Relaxed surfaces of Na2Ni3O7 (P63/m)

Miller indices refer to the conventional cell with roughly a = 7.4 Å, c = 10.9 Å. A slab's termination, or an adsorbate's site, needn't be the most stable one. Unless it was free, the lattice is the bulk crystal's, which may come from another functional.

A (20-23) slab (40 Na, 60 Ni and 140 O atoms), relaxed in r2SCAN+U:
240
Lattice="7.3589 0 0 3.6795 29.0832 0 0 0 26.8893" pbc="T T F"
O 6.861 23.368 6.836
O 4.596 0.525 7.482
O 1.86 0.774 7.48
O 8.296 8.76 7.515
Na 5.768 12.834 7.616
O 4.764 10.784 7.669
Ni 5.317 23.593 7.664
O 1.584 7.747 7.829
O 4.767 14.964 7.827
O 5.478 17.518 7.902
Ni 3.333 1.621 8.029
O 4.716 21.791 8.141
Ni 7.864 22.998 8.208
Na 7.447 27.781 8.232
Ni 6.216 16.024 8.253
Na 4.086 26.673 8.276
Ni 4.606 9.258 8.358
O 7.317 14.429 8.428
O 3.735 24.134 8.419
Ni 5.88 1.254 8.53
O 4.764 2.67 8.454
Na 2.728 11.691 8.542
O 7.88 16.808 8.517
O 4.207 7.412 8.575
O 10.568 28.739 8.644
Na 7.082 18.936 8.666
Na 5.903 4.485 8.821
O 7.363 21.237 8.765
Ni 8.851 15.388 8.922
O 7.385 2.135 9.034
Ni 3.224 22.387 9.012
Ni 1.109 0.605 9.126
O 3.02 9.547 9.091
O 2.598 13.858 9.133
Na 3.801 18.695 9.23
O 9.883 20.765 9.245
O 6.371 23.66 9.179
O 6.764 6.561 9.272
O 3.041 16.265 9.33
O 5.63 28.035 9.335
Ni 2.556 7.821 9.442
Ni 4.134 14.803 9.519
O 2.494 1.708 9.569
Na 1.643 3.835 9.581
Ni 5.805 21.827 9.649
O 5.671 8.949 9.724
O 8.967 22.937 9.711
O 5.213 13.219 9.847
O 2.075 6.065 9.868
O 5.738 15.664 9.956
Na 9.364 25.085 10.003
O 8.58 27.261 10.037
Ni 5.26 7.198 10.099
O 5.448 20.102 10.099
O 5.371 0.811 10.199
Ni 6.799 14.106 10.23
O 7.92 12.658 10.327
Ni 8.46 21.233 10.291
O 1.083 8.264 10.431
Ni 10.011 28.365 10.406
O 4.305 22.519 10.454
O 4.708 5.426 10.556
Na 5.009 24.68 10.556
Ni 7.855 6.552 10.733
Na 7.314 10.445 10.711
O 8.333 15.046 10.669
O 3.726 26.806 10.676
O 7.934 19.539 10.846
O 0.538 0.211 10.907
Ni 2.034 13.551 10.94
Na 4.073 10.009 11.044
O 3.678 7.693 11.055
Ni 5.301 27.796 11.1
O 7.349 4.766 11.185
O 3.081 12.052 11.216
O 6.846 21.788 11.176
Na 6.905 2.233 11.334
O 3.621 14.542 11.359
O 6.355 26.273 11.373
Ni 3.151 5.903 11.451
Na 2.301 16.718 11.452
Na 3.699 2.17 11.611
O 6.314 7.037 11.627
Ni 4.715 12.993 11.626
O 3.119 18.836 11.6
O 6.832 28.658 11.617
O 2.515 4.211 11.736
Ni 6.305 20.086 11.703
Ni 7.911 27.19 11.76
O 5.597 11.423 11.918
O 9.354 21.231 11.893
O 6.175 14.017 11.957
Ni 5.752 5.266 12.103
Na 5.391 16.193 12.095
O 8.982 25.625 12.124
O 5.776 18.391 12.227
O 9.479 28.097 12.159
O 1.58 6.386 12.321
Ni 8.972 19.514 12.382
O 5.407 3.525 12.519
Ni 10.554 26.55 12.507
Na 1.874 8.573 12.577
O 8.477 10.755 12.678
O 9.023 13.372 12.72
O 4.846 20.594 12.68
O 4.284 25.097 12.662
Ni 1.075 4.667 12.761
Na 3.707 22.726 12.827
O 4.244 5.904 12.919
O 4.743 27.479 12.917
Ni 2.562 11.809 13
O 8.387 17.763 12.965
Ni 4.201 18.922 13.063
Na 7.838 22.503 13.067
Na 5.064 8.01 13.211
Ni 5.794 25.976 13.196
O 0.561 2.948 13.254
O 3.647 10.257 13.319
O 7.376 20.061 13.29
O 4.192 12.74 13.401
O 6.847 24.479 13.489
O 6.797 5.187 13.635
O 3.662 17.158 13.6
O 7.391 26.962 13.571
Na 2.295 0.125 13.678
Ni 5.245 11.242 13.693
Na 3.2 14.715 13.822
Ni 6.837 18.297 13.826
O 2.651 19.455 13.924
Ni 8.477 25.409 13.889
O 3.115 2.232 13.971
O 6.296 9.739 13.973
Ni 6.284 3.468 14.128
Na 7.331 14.493 14.062
O 6.754 12.121 14.227
O 6.192 16.624 14.209
O 9.374 23.847 14.169
O 9.92 26.463 14.211
Na 9.165 28.646 14.312
O 1.951 4.61 14.37
Ni 7.843 10.668 14.382
Ni 9.426 17.704 14.507
O 5.779 1.75 14.568
O 1.559 9.122 14.73
O 5.263 18.828 14.662
Ni 1.606 2.869 14.786
O 2.056 11.593 14.765
Na 5.648 21.026 14.794
O 4.864 23.201 14.932
O 9.043 15.988 14.996
O 5.441 25.796 14.972
Ni 3.127 10.029 15.129
O 4.844 3.924 15.153
Ni 4.733 17.132 15.186
O 1.045 1.098 15.262
Na 3.66 5.965 15.278
O 4.207 8.56 15.272
O 7.92 18.382 15.29
Ni 6.324 24.226 15.264
Ni 4.208 2.232 15.439
Na 8.737 20.5 15.437
O 4.684 10.945 15.516
O 7.417 22.676 15.531
Na 7.812 5.902 15.555
O 7.369 3.369 15.705
O 4.192 15.43 15.714
O 7.957 25.166 15.673
O 3.681 0.442 15.834
Ni 5.737 9.422 15.789
Na 6.965 27.21 15.846
Ni 9.004 23.667 15.949
O 6.821 7.924 15.983
O 3.104 17.68 16.043
Ni 6.863 1.583 16.156
O 7.312 10.413 16.213
O 10.064 22.173 16.22
Na 3.724 26.774 16.178
O 2.651 2.709 16.333
Na 6.029 12.539 16.333
O 6.734 14.699 16.435
Ni 8.386 8.853 16.484
O 9.955 28.955 16.458
Ni 2.578 15.986 16.598
O 3.119 24.56 16.562
O 1.988 7.324 16.69
Ni 4.239 23.113 16.66
Ni 2.099 0.937 16.79
O 5.591 17.116 16.79
O 2.458 9.958 16.852
Na 1.674 12.133 16.886
O 5.3 21.554 16.933
O 5.284 2.07 17.021
O 5.826 23.999 17.043
O 2.071 14.281 17.178
Ni 5.233 15.392 17.24
O 5.367 28.27 17.165
Na 5.716 4.3 17.308
O 4.865 6.427 17.32
Ni 4.803 0.314 17.448
Ni 6.904 22.415 17.371
O 0.595 1.574 17.617
O 5.409 9.183 17.554
O 8.514 16.454 17.644
O 7.997 20.954 17.559
O 4.667 13.558 17.71
Na 7.237 18.524 17.66
Ni 6.25 7.53 17.763
O 8.44 23.36 17.756
O 8.019 27.672 17.799
O 7.332 6 17.856
Ni 7.814 14.831 17.877
Ni 9.546 21.83 17.967
Na 1.456 3.65 18.068
O 3.676 15.982 18.124
O 7.83 8.48 18.245
Na 3.956 18.282 18.223
O 3.152 0.723 18.314
Na 8.31 25.527 18.347
O 2.595 5.465 18.436
Ni 1.479 6.881 18.36
O 3.158 20.411 18.372
O 7.303 13.084 18.47
O 3.722 22.789 18.461
Ni 6.432 27.96 18.531
Na 6.952 10.546 18.613
Ni 4.823 21.195 18.636
Na 3.592 9.438 18.657
Ni 3.175 14.221 18.681
O 6.322 15.427 18.749
Ni 4.025 6.514 18.86
O 5.561 19.7 18.987
O 5.775 0.388 19.06
O 6.272 22.254 19.063
Ni 5.721 13.625 19.225
O 6.274 26.434 19.221
Na 5.27 24.384 19.273
O 5.499 7.361 19.409
O 2.763 7.61 19.407
O 10.102 28.459 19.374
O 4.178 13.85 20.053

A (20-21) slab (32 Na, 48 Ni and 112 O atoms), relaxed in r2SCAN+U:
192
Lattice="7.3589 0 0 3.6795 22.8234 0 0 0 27.1104" pbc="T T F"
O 1.909 6.561 6.594
O 1.823 7.846 6.8
O 5.644 4.35 7.199
Na 3.428 4.637 7.161
O 6.607 19.596 7.267
Na 7.21 5.947 7.61
Na 5.881 17.455 7.887
Ni 5.13 20.443 7.851
O 4.637 15.648 7.981
O 9.237 19.417 8.028
Ni 8.597 8.81 8.068
O 9.041 13.633 8.07
O 7.984 3.971 8.171
Ni 3.218 14.534 8.183
Ni 6.292 3.195 8.29
O 3.643 21.302 8.294
O 4.779 2.135 8.354
O 7.001 9.658 8.463
O 4.427 13.344 8.528
Na 8.95 17.297 8.644
Ni 7.718 20.089 8.616
O 7.241 15.61 8.841
Ni 5.76 14.549 8.863
Na 5.666 0.081 8.958
O 4.528 19.03 8.985
Na 8.069 11.542 9.122
O 7.36 1.839 9.21
Ni 1.542 2.911 9.236
O 3.074 3.891 9.217
O 6.229 21.052 9.196
O 7.992 7.534 9.264
Ni 10.347 19.957 9.45
O 2.049 9.665 9.451
O 9.811 15.421 9.469
Ni 8.386 14.308 9.643
O 6.82 13.271 9.677
Ni 6.479 8.552 9.787
Na 3.742 11.518 9.828
O 7.166 18.808 9.821
Na 4.889 22.696 9.886
Ni 4.184 2.668 9.999
O 5.785 3.648 9.978
O 8.791 20.805 10.001
O 2.641 1.651 10.098
O 3.251 7.365 10.135
O 4.973 9.384 10.35
Ni 5.576 19.699 10.401
O 9.318 12.989 10.531
O 5.307 15.021 10.528
O 9.692 18.579 10.512
Ni 1.741 8.259 10.614
Na 2.411 5.322 10.808
O 4.086 20.65 10.782
O 5.904 7.184 10.917
O 5.269 1.397 10.957
Ni 6.837 2.382 10.959
O 1.02 3.425 10.956
Na 6.809 16.698 10.991
O 7.519 9.116 11.25
Ni 8.288 19.467 11.234
Na 3.527 16.671 11.311
Ni 4.343 8.024 11.44
Ni 6.278 13.736 11.393
O 7.877 14.785 11.398
O 4.826 12.646 11.497
O 5.243 18.327 11.547
O 0.575 1.145 11.723
Na 5.514 5.093 11.687
O 3.678 3.237 11.767
O 1.188 6.899 11.848
O 6.637 20.319 11.799
Ni 2.079 2.184 11.851
O 2.786 8.858 12.012
Na 5.758 10.676 12.154
Ni 8.951 13.522 12.228
O 7.366 12.465 12.267
Ni 6.979 7.725 12.412
O 3.096 14.554 12.399
O 7.767 18.148 12.437
O 6.199 3.04 12.538
O 3.114 0.946 12.728
Ni 4.754 1.94 12.669
O 3.815 6.626 12.658
O 9.182 20.104 12.686
Na 8.742 10.483 12.814
Na 3.628 21.879 12.802
O 5.415 8.578 12.938
Ni 6.135 18.992 12.996
O 2.652 12.259 13.094
Ni 4.192 13.263 13.091
O 5.767 14.258 13.092
Na 7.71 21.78 13.185
Ni 2.226 7.489 13.269
O 6.349 6.359 13.439
O 2.961 17.797 13.419
O 1.733 2.792 13.537
O 5.626 0.612 13.573
O 8.078 8.431 13.692
O 4.689 19.868 13.672
Ni 8.813 18.738 13.841
Na 3.328 4.447 13.926
O 5.272 11.969 14.019
Ni 6.846 12.964 14.019
O 8.386 13.968 14.017
Ni 4.904 7.235 14.114
O 5.623 17.649 14.173
Na 7.411 4.348 14.309
Na 9.656 15.744 14.296
Ni 2.605 1.464 14.442
O 4.244 2.457 14.382
O 1.856 6.123 14.425
O 7.223 19.601 14.453
O 1.16 0.364 14.572
O 3.271 8.079 14.673
O 7.942 11.673 14.711
Ni 4.059 18.502 14.698
O 3.672 13.762 14.843
Ni 2.087 12.705 14.882
Na 5.28 15.551 14.956
O 8.253 17.369 15.099
O 3.681 0.167 15.343
Ni 5.28 1.219 15.259
O 4.402 5.908 15.312
O 9.85 19.328 15.262
O 6.784 2.258 15.388
Na 5.525 21.134 15.424
O 5.795 7.901 15.563
O 6.213 13.581 15.613
O 3.161 11.442 15.712
Ni 4.761 12.491 15.718
Ni 6.696 18.203 15.671
Na 7.512 9.556 15.8
Ni 2.751 6.761 15.876
O 3.519 17.111 15.861
Na 4.23 9.529 16.12
Ni 0.522 1.021 16.151
O 2.09 2.007 16.153
O 5.135 19.043 16.193
O 10.018 22.802 16.154
O 6.953 5.577 16.328
Na 8.628 20.905 16.302
Ni 9.297 17.969 16.497
O 1.346 7.649 16.599
O 5.731 11.206 16.582
O 9.079 13.238 16.58
Ni 5.462 6.528 16.71
O 6.065 16.843 16.761
O 4.718 1.753 17.012
O 7.787 18.862 16.975
Ni 3.175 0.736 17.112
O 2.247 5.422 17.11
O 5.253 22.579 17.132
Na 6.149 3.531 17.225
O 3.872 7.419 17.289
Na 7.296 14.709 17.282
Ni 4.559 17.675 17.323
O 4.218 12.956 17.433
Ni 2.653 11.919 17.468
O 8.586 10.806 17.642
Ni 8.051 6.27 17.661
O 8.989 16.562 17.659
O 3.047 18.693 17.846
Ni 5.817 0.492 17.874
O 7.358 1.565 17.9
O 4.81 5.175 17.914
O 7.964 22.336 17.893
Na 2.969 14.685 17.989
O 6.51 7.197 18.125
Na 1.693 3.323 18.153
Ni 5.279 11.678 18.248
O 3.797 10.617 18.269
Ni 3.32 6.138 18.494
Na 2.088 8.93 18.467
O 6.612 12.884 18.582
O 4.037 16.569 18.648
Ni 1.067 0.209 18.82
O 2.58 1.268 18.757
O 7.395 4.925 18.816
Ni 7.82 11.693 18.927
O 10.413 22.256 18.939
O 9.356 12.594 19.04
Ni 9.8 17.417 19.043
O 1.802 6.811 19.083
O 6.402 10.579 19.129
Na 5.158 8.772 19.223
Ni 5.908 5.784 19.259
Na 3.828 20.28 19.5
O 4.431 6.631 19.843
Na 7.611 21.591 19.95
O 5.395 21.877 19.911
O 9.216 18.381 20.311
O 9.129 19.666 20.516

A (10-14) slab (40 Na, 60 Ni and 140 O atoms), relaxed in r2SCAN+U:
240
Lattice="7.3589 0 0 0 27.7475 0 0 0 27.4039" pbc="T T F"
Na 4.759 18.1 7.165
O 0.659 24.827 7.292
O 5.791 7.766 7.566
Na 0.029 3.558 7.843
O 2.558 21.154 7.767
O 1.107 6.825 7.871
Ni 6.161 9.523 8.105
O 5.15 20.062 8.127
Ni 1.348 22.489 8.113
O 0.006 23.793 8.126
O 0.944 25.937 8.053
O 3.745 5.939 8.167
O 6.51 11.182 8.178
O 0.49 19.465 8.254
O 6.231 5.25 8.358
Ni 1.676 8.566 8.396
Ni 5.335 23.777 8.417
O 5.126 25.502 8.406
Ni 4.249 7.668 8.603
O 2.117 10.185 8.606
Na 2.328 14.703 8.641
Ni 4.161 21.656 8.555
Na 6.229 27.569 8.591
O 1.854 4.203 8.73
Na 2.594 27.342 8.657
Ni 6.883 6.851 8.844
O 3.051 18.455 8.809
Ni 6.753 20.677 8.906
O 3.596 23.343 8.864
O 4.643 9.393 8.998
Na 6.218 13.188 8.972
O 4.315 3.34 9.139
Ni 2.146 5.943 9.159
O 7.348 8.71 9.216
O 5.537 17.593 9.194
Ni 1.984 19.964 9.172
O 5.718 22.213 9.289
O 6.814 2.189 9.464
Ni 4.818 5.115 9.475
O 1.059 16.599 9.538
O 2.733 7.697 9.571
O 4.08 13.296 9.59
Ni 4.639 19.11 9.65
O 0.905 21.448 9.568
O 2.161 1.626 9.838
O 5.349 6.839 9.927
O 3.581 15.942 9.946
Na 7.08 25.322 9.85
Na 0.501 10.915 10.02
Ni 2.677 3.42 10.132
Na 3.582 11.084 10.121
O 3.529 20.614 10.08
O 0.618 6.214 10.169
O 4.758 0.735 10.253
O 6.227 15.101 10.279
Ni 2.488 17.447 10.291
Na 3.763 25.215 10.306
O 6.089 19.891 10.413
Ni 5.333 2.58 10.486
O 3.183 5.156 10.492
O 0.049 27.667 10.633
O 1.481 14.253 10.667
Ni 5.178 16.61 10.677
O 1.591 18.986 10.689
Ni 0.579 1.738 10.834
O 5.732 4.311 10.859
O 4.07 13.42 10.945
O 2.561 26.974 10.92
Na 5.62 8.807 11.004
Ni 0.419 15.795 11.045
Na 2.326 22.485 11.002
O 4.132 18.079 11.102
O 1.197 3.415 11.209
Ni 3.217 0.895 11.28
Na 1.365 8.074 11.287
O 6.759 12.581 11.323
Na 5.342 21.75 11.438
O 5.478 26.065 11.377
O 3.755 2.694 11.548
Ni 3.044 14.931 11.45
O 6.683 17.147 11.568
Ni 5.815 0.074 11.659
O 1.918 11.712 11.672
Ni 5.703 14.055 11.787
O 1.972 16.483 11.802
O 0.591 25.242 11.835
O 6.394 1.87 11.859
O 4.814 10.724 12.035
Ni 1.127 27.011 12.041
Ni 1.016 13.233 12.146
O 4.629 15.527 12.193
O 3.099 24.279 12.184
O 1.641 1.023 12.263
Na 0.075 5.283 12.254
Na 3.143 19.635 12.331
O 7.354 10.013 12.359
Na 4.231 5.128 12.457
Na 7.298 19.306 12.507
O 5.773 23.645 12.519
O 7.274 14.743 12.592
O 4.302 0.367 12.652
O 2.639 9.227 12.753
Ni 6.253 11.529 12.796
Ni 6.309 25.389 12.827
O 2.443 14.042 12.936
O 1.025 22.76 12.872
O 5.267 8.314 13.141
O 6.851 27.159 13.057
Ni 1.584 10.713 13.161
O 3.659 21.923 13.17
Ni 1.614 24.565 13.188
O 5.34 13.054 13.27
Na 2.005 2.927 13.361
O 0.579 7.591 13.367
Ni 4.189 9.873 13.525
O 6.198 21.179 13.494
Ni 4.2 23.734 13.514
O 2.011 26.318 13.494
O 0.515 12.18 13.595
Na 5.126 2.243 13.686
Na 5.913 16.594 13.718
O 3.164 6.658 13.809
Ni 6.849 8.964 13.879
O 1.668 20.266 13.909
Ni 6.838 22.851 13.89
O 4.84 25.405 13.91
O 3.1 11.246 14.037
Na 1.674 15.91 14.043
O 5.699 5.783 14.134
Ni 2.095 8.124 14.243
Ni 2.065 22.019 14.216
O 0.02 24.661 14.233
O 5.771 10.523 14.263
O 4.187 19.425 14.347
O 1.237 4.795 14.467
O 2.655 23.824 14.532
Ni 4.785 7.308 14.608
Ni 4.73 21.196 14.577
O 1.04 9.61 14.651
O 3.764 4.094 14.812
O 6.737 18.47 14.752
Na 6.807 13.709 14.946
O 5.265 22.94 14.885
Na 3.74 27.279 14.897
O 3.684 8.824 15.045
Na 3.604 13.554 15.15
O 2.039 17.814 15.141
Na 0.537 26.95 15.073
O 6.41 3.31 15.211
O 0.58 22.306 15.22
Ni 2.663 5.604 15.258
O 6.225 8.113 15.368
Ni 2.553 19.573 15.363
O 4.644 16.967 15.545
O 1.707 2.354 15.602
Ni 5.335 4.782 15.617
O 3.089 21.342 15.569
O 1.762 7.125 15.732
Ni 5.223 18.763 15.744
O 4.355 1.69 15.836
O 7.283 16.143 15.856
Ni 0.636 3.906 15.954
O 5.561 20.52 16.027
Na 5.696 24.834 15.966
O 4.28 6.256 16.081
Na 2.315 10.763 16.117
Ni 0.463 17.942 16.124
O 2.482 15.422 16.195
O 6.906 0.758 16.302
Ni 3.261 3.042 16.359
Na 5.419 10.03 16.4
Na 1.354 24.099 16.402
O 6.969 5.417 16.459
O 5.306 14.526 16.545
O 1.119 19.61 16.484
Ni 3.101 17.099 16.57
Ni 5.861 2.228 16.727
O 2.198 4.584 16.737
O 2.088 27.598 16.715
O 3.63 18.917 16.771
O 0.497 13.681 16.912
Ni 5.705 16.257 16.918
O 4.949 26.694 16.991
Ni 1.192 1.39 17.113
O 4.812 3.736 17.125
Na 7.276 21.37 17.098
O 3.062 12.624 17.235
O 6.28 18.102 17.151
Na 0.098 7.753 17.283
Ni 1.003 15.417 17.272
O 0.15 25.97 17.324
Na 3.178 7.922 17.384
O 0.098 2.895 17.458
O 5.689 11.998 17.477
O 1.518 17.211 17.566
Na 3.959 21.263 17.554
O 6.959 5.541 17.814
O 0.947 11.14 17.833
O 2.775 25.136 17.836
Ni 6.4 27.475 17.754
O 2.62 2.238 17.866
Ni 6.22 13.722 17.929
O 4.225 16.648 17.94
O 5.32 24.371 18.114
O 5.501 1.244 18.21
O 3.69 10.127 18.188
Ni 1.533 12.894 18.245
Ni 1.695 26.62 18.232
O 6.724 15.497 18.264
Na 4.821 5.649 18.432
O 6.395 9.444 18.406
O 0.084 23.241 18.54
Ni 4.285 25.907 18.498
O 0.628 0.382 18.594
Ni 4.155 11.986 18.56
O 1.826 14.634 18.674
Na 1.086 19.243 18.747
Na 1.352 4.134 18.763
O 1.563 8.652 18.798
Ni 6.79 11.169 18.801
Na 4.809 19.015 18.813
Ni 6.877 24.928 18.849
Ni 2.003 10.271 19.008
O 4.807 13.588 19.046
O 5.913 21.083 18.997
Ni 5.704 22.807 18.986
O 3.189 27.119 19.15
O 4.528 7.655 19.226
O 7.294 12.898 19.237
Ni 4.878 9.314 19.299
O 3.674 22.792 19.278
Ni 2.332 24.096 19.291
O 5.888 26.523 19.277
O 2.735 20.648 19.351
O 2.572 12.012 19.533
Na 3.65 15.279 19.561
O 1.121 25.43 19.637
O 5.247 11.071 19.837
O 3.02 21.757 20.112
Na 6.279 0.737 20.239
